Relaxed structures from a DFT study of the superlattice extrinsic stacking fault on (1 1 1) with displacement vector 1/3[-1 -1 2] on each of two planes in L12 Al3Sc

They can include metastable forms and reference structures, such as a clean host or a free molecule. Learned potentials proposed many of the starting structures, and made any amorphous part.

The faulted cell (60 Al and 20 Sc atoms), relaxed in r2SCAN:
80
Lattice="5.7793 0 0.0004 2.8897 5.0051 0.0003 0.0034 0.0013 47.0068" pbc="T T T"
Sc 0 0 0
Al 2.89 0 0
Al 1.445 2.503 0
Al 4.335 2.503 0
Sc 2.89 1.669 2.358
Al 5.78 1.668 2.36
Al 4.335 4.172 2.36
Al 7.225 4.172 2.36
Al 1.446 0.835 4.72
Al 4.336 0.835 4.719
Al 2.891 3.338 4.72
Sc 5.78 3.338 4.728
Sc 0.001 0.001 7.082
Al 4.337 2.505 7.075
Al 7.223 2.505 7.076
Al 5.781 5.004 7.076
Sc 2.891 1.67 9.425
Al 5.781 1.751 9.416
Al 4.407 4.131 9.415
Al 7.156 4.132 9.416
Sc 0.002 0.001 11.751
Al 2.892 0.001 11.751
Al 1.447 2.503 11.752
Al 4.337 2.504 11.752
Al 1.518 0.876 14.088
Al 4.267 0.876 14.088
Al 2.893 3.256 14.088
Sc 5.782 3.338 14.078
Sc 0.003 0.001 16.421
Al 2.893 0.003 16.428
Al 1.45 2.502 16.427
Al 4.336 2.503 16.428
Sc 2.893 1.67 18.775
Al 5.782 1.67 18.784
Al 4.337 4.172 18.784
Al 7.227 4.172 18.783
Al 1.447 0.835 21.143
Al 4.338 0.835 21.143
Al 2.893 3.339 21.143
Sc 5.782 3.338 21.145
Sc 0.003 0.001 23.503
Al 2.893 0.001 23.503
Al 1.448 2.504 23.503
Al 4.338 2.504 23.503
Sc 2.894 1.67 25.862
Al 5.783 1.669 25.864
Al 4.338 4.172 25.863
Al 7.228 4.173 25.863
Al 1.449 0.835 28.223
Al 4.339 0.835 28.223
Al 2.894 3.338 28.223
Sc 5.783 3.338 28.232
Sc 0.004 0.001 30.585
Al 4.34 2.505 30.579
Al 7.226 2.505 30.58
Al 5.783 5.004 30.579
Sc 2.894 1.67 32.929
Al 5.783 1.751 32.919
Al 4.409 4.132 32.918
Al 7.158 4.132 32.919
Sc 0.004 0.002 35.255
Al 2.894 0.002 35.255
Al 1.449 2.504 35.255
Al 4.339 2.504 35.255
Al 1.52 0.876 37.591
Al 4.269 0.876 37.592
Al 2.895 3.257 37.591
Sc 5.784 3.338 37.582
Sc 0.005 0.001 39.924
Al 2.895 0.004 39.931
Al 1.452 2.503 39.931
Al 4.339 2.503 39.931
Sc 2.896 1.67 42.279
Al 5.785 1.67 42.287
Al 4.34 4.173 42.288
Al 7.23 4.172 42.287
Al 1.451 0.836 44.647
Al 4.341 0.836 44.647
Al 2.896 3.34 44.647
Sc 5.785 3.339 44.648
